Relaxed structures: Pm-3n Mo3Ge(111) on Pm-3m Sr3SnO(111)

1 cell of Mo3Ge(111) on 1 of Sr3SnO(111), with [01-1] along [10-1]; the film is strained by +4.0% and +4.0% in the plane and −3.0% along its normal. The learned potential PET-MAD placed the film on the substrate, for up to three pairs of terminations. DFT then relaxed up to 6 Å on each side of the interface, with the rest of the substrate held and the rest of the film rigid, and the same atoms of each slab alone.

The interface (9 Ge, 27 Mo, 4 O, 4 Sn and 12 Sr atoms), relaxed in r2SCAN+rVV10:
56
Lattice="7.2564 0 0 -3.6282 6.2842 0 0 0 38.4" pbc="T T F"
O 3.625 2.096 7.473
Sr 3.627 0.039 8.296
Sr 1.843 3.119 8.305
Sr 5.409 3.116 8.301
Sn 3.627 6.277 8.606
O -0.001 4.188 9.917
Sr 0 2.103 11.359
Sr -1.807 5.235 11.358
Sr 1.81 5.233 11.355
Sn 3.627 2.096 11.527
O -0.001 0.001 12.945
Sr 5.375 0.953 14.325
Sr 1.765 1.151 14.324
Sr 3.74 4.179 14.322
Sn -0.003 4.192 14.464
O 3.628 2.095 15.907
Sr 3.29 0.049 17.335
Sn 7.255 0 17.281
Sr 5.57 2.829 17.329
Sr 2.022 3.411 17.33
Mo 0.632 1.542 19.666
Mo -2.617 4.962 19.666
Mo 1.976 6.059 19.664
Ge -0.004 4.192 19.924
Mo 2.622 0.558 20.746
Mo 5.454 1.99 20.743
Mo 2.797 3.723 20.744
Ge 3.625 6.282 21.704
Mo 0.905 2.674 22.159
Mo -1.771 4.153 22.16
Mo 0.851 5.732 22.162
Ge 3.625 2.093 22.808
Mo 6.323 1.605 23.575
Mo 2.695 4.677 23.575
Mo -1.775 6.282 23.574
Ge -0.004 4.186 24.256
Mo 4.531 0.518 24.92
Mo 1.812 2.094 24.92
Mo 4.532 3.663 24.919
Ge 3.626 6.281 25.61
Mo -0.915 2.591 26.296
Mo 1.835 4.194 26.297
Mo -0.931 5.773 26.297
Ge 3.627 2.094 27.036
Mo 0.882 1.568 27.694
Mo -2.714 4.728 27.696
Mo 1.823 6.264 27.693
Ge -0.001 4.188 28.223
Mo 2.749 0.441 29.098
Mo 5.5 2.159 29.096
Mo 2.627 3.681 29.098
Ge 3.626 6.282 29.757
Mo 0.787 2.639 30.22
Mo -1.725 4.269 30.221
Mo 0.932 5.641 30.222
Ge 3.625 2.095 30.957

The strained slab of Pm-3n Mo3Ge(111) alone (9 Ge and 27 Mo atoms), relaxed in r2SCAN+rVV10:
36
Lattice="7.2564 0 0 -3.6282 6.2842 0 0 0 25.6" pbc="T T F"
Mo 0.715 1.615 7.194
Mo -2.593 4.861 7.199
Mo 1.869 6.098 7.195
Ge -0.003 4.191 7.461
Mo 2.617 0.562 8.187
Mo 5.459 1.979 8.19
Mo 2.802 3.728 8.189
Ge 3.627 6.282 9.15
Mo 0.881 2.638 9.626
Mo -1.787 4.194 9.624
Mo 0.892 5.727 9.629
Ge 3.626 2.095 10.268
Mo 2.687 4.678 11.05
Mo -0.929 1.609 11.054
Mo -1.769 6.275 11.052
Ge -0.003 4.185 11.73
Mo 4.532 0.519 12.393
Mo 1.813 2.094 12.393
Mo 4.532 3.663 12.392
Ge 3.626 6.281 13.083
Mo -0.915 2.592 13.769
Mo 1.835 4.195 13.77
Mo -0.93 5.773 13.77
Ge 3.628 2.094 14.509
Mo 0.883 1.568 15.167
Mo -2.714 4.729 15.169
Mo 1.823 6.264 15.166
Ge -0.001 4.188 15.696
Mo 2.75 0.441 16.571
Mo 5.501 2.159 16.569
Mo 2.627 3.681 16.571
Ge 3.626 6.282 17.23
Mo 0.787 2.64 17.693
Mo -1.725 4.27 17.694
Mo 0.933 5.641 17.695
Ge 3.625 2.095 18.43

The interface (9 Ge, 27 Mo, 4 O, 4 Sn and 12 Sr atoms), relaxed in r2SCAN+rVV10:
56
Lattice="7.2564 0 0 -3.6282 6.2842 0 0 0 36" pbc="T T F"
O 3.625 2.096 6.504
Sr 3.627 0.039 7.328
Sr 1.843 3.119 7.336
Sr 5.409 3.116 7.333
Sn 3.627 6.277 7.637
O -0.001 4.188 8.948
Sr 0 2.103 10.39
Sr -1.807 5.235 10.389
Sr 1.81 5.233 10.387
Sn 3.627 2.096 10.559
O 0 0.001 11.992
Sr 1.888 0.947 13.354
Sr 5.496 1.161 13.355
Sr 3.504 4.177 13.351
Sn 0.001 4.192 13.518
O 3.63 2.096 14.893
Sr 4.001 0.085 16.359
Sr 1.701 2.781 16.359
Sr 5.186 3.428 16.356
Sn 0 0.005 16.572
Ge 0.002 4.192 18.37
Mo 1.733 0.074 18.928
Mo 6.328 1.471 18.926
Mo 2.826 4.752 18.928
Ge 3.628 2.099 19.238
Mo 0.912 2.536 20.163
Mo -1.891 4.23 20.164
Mo 0.984 5.811 20.162
Ge 0.003 0.007 20.939
Mo 2.739 0.577 21.53
Mo 5.391 2.084 21.53
Mo 2.764 3.631 21.525
Ge 0.004 4.192 22.182
Mo 5.443 0.01 22.926
Mo 0.92 1.574 22.929
Mo 4.535 4.708 22.927
Ge 3.631 2.098 23.598
Mo -0.907 2.624 24.289
Mo 1.817 4.191 24.289
Mo -0.906 5.764 24.288
Ge 0.002 0.004 24.979
Mo 4.555 0.49 25.655
Mo 1.774 2.098 25.657
Mo 4.558 3.705 25.657
Ge 0.001 4.195 26.406
Mo 1.814 -0.001 27.074
Mo -0.901 1.574 27.073
Mo 2.72 4.721 27.074
Ge 3.631 2.099 27.504
Mo 1.002 2.627 28.444
Mo -1.859 4.108 28.444
Mo 0.857 5.845 28.445
Ge 0.003 0.007 29.153
Mo 2.653 0.753 29.511
Mo 5.298 1.917 29.51
Mo 2.953 3.625 29.508

The strained slab of Pm-3n Mo3Ge(111) alone (9 Ge and 27 Mo atoms), relaxed in r2SCAN+rVV10:
36
Lattice="7.2564 0 0 -3.6282 6.2842 0 0 0 25.6" pbc="T T F"
Ge 0.001 4.192 7.144
Mo 1.82 0.094 7.917
Mo 6.273 1.539 7.918
Mo 2.805 4.673 7.92
Ge 3.629 2.097 8.348
Mo 0.845 2.544 9.041
Mo -1.852 4.29 9.039
Mo 1.012 5.75 9.038
Ge 0.003 0.009 9.855
Mo 2.717 0.557 10.438
Mo 5.423 2.077 10.437
Mo 2.76 3.665 10.434
Ge 0.004 4.193 11.108
Mo 5.43 0.015 11.848
Mo 0.928 1.583 11.85
Mo 4.54 4.701 11.846
Ge 3.633 2.101 12.519
Mo -0.904 2.627 13.211
Mo 1.819 4.194 13.211
Mo -0.904 5.766 13.21
Ge 0.004 0.007 13.901
Mo 4.557 0.493 14.576
Mo 1.776 2.1 14.578
Mo 4.56 3.707 14.579
Ge 0.004 4.198 15.328
Mo 1.817 0.002 15.996
Mo -0.899 1.576 15.995
Mo 2.722 4.724 15.996
Ge 3.634 2.102 16.425
Mo 1.005 2.629 17.365
Mo -1.856 4.11 17.366
Mo 0.86 5.848 17.367
Ge 0.006 0.01 18.075
Mo 2.655 0.756 18.433
Mo 5.301 1.92 18.432
Mo 2.955 3.628 18.43

The interface (9 Ge, 27 Mo, 4 O, 4 Sn and 12 Sr atoms), relaxed in r2SCAN+rVV10:
56
Lattice="7.2564 0 0 -3.6282 6.2842 0 0 0 36" pbc="T T F"
Sr 1.84 1.051 6.522
Sr 5.426 1.054 6.529
Sr 3.625 4.16 6.522
Sn 0.002 4.18 6.554
O 3.627 2.09 7.83
Sn 0.002 0.002 9.307
Sr -1.804 3.149 9.491
Sr 1.803 3.144 9.489
Sr -0.001 6.273 9.49
O 0 4.189 10.928
Sn 3.615 2.082 12.219
Sr 0.007 2.077 12.389
Sr 1.9 5.116 12.495
Sr -1.803 5.251 12.584
O -0.031 0.072 13.835
Sr 5.228 1.095 15.083
Sn -0.052 4.329 15.278
Sr 1.474 1.234 15.607
Sr 3.695 4.388 16.088
O 3.509 2.096 16.317
Mo 0.389 5.06 17.976
Mo 3.806 1.363 18.056
Mo 6.378 0.54 18.337
Ge 1.05 2.416 18.71
Mo -1.665 5.9 19.314
Mo 5.469 2.835 19.421
Mo 2.795 4.556 19.386
Ge 4.611 0.194 20.268
Mo 2.837 2.322 20.739
Mo 0.222 0.778 20.796
Mo 0.056 3.886 20.769
Ge 4.642 4.433 21.433
Mo 1.97 4.928 22.148
Mo 2.811 0.244 22.192
Mo 5.603 1.836 22.157
Ge 1.046 2.359 22.849
Mo 3.759 2.85 23.518
Mo -0.774 4.417 23.518
Mo 3.759 5.989 23.517
Ge 4.667 0.23 24.208
Mo 1.964 0.737 24.894
Mo -0.799 2.314 24.895
Mo 1.95 3.92 24.895
Ge 4.665 4.422 25.634
Mo 6.47 0.247 26.294
Mo 3.749 1.782 26.292
Mo 0.152 4.944 26.291
Ge 1.038 2.326 26.821
Mo -1.598 2.835 27.696
Mo 2.791 4.349 27.696
Mo -1.71 6.076 27.694
Ge 4.667 0.23 28.355
Mo 0.106 0.874 28.819
Mo 2.773 2.235 28.819
Mo 0.246 3.861 28.82
Ge 4.663 4.42 29.555
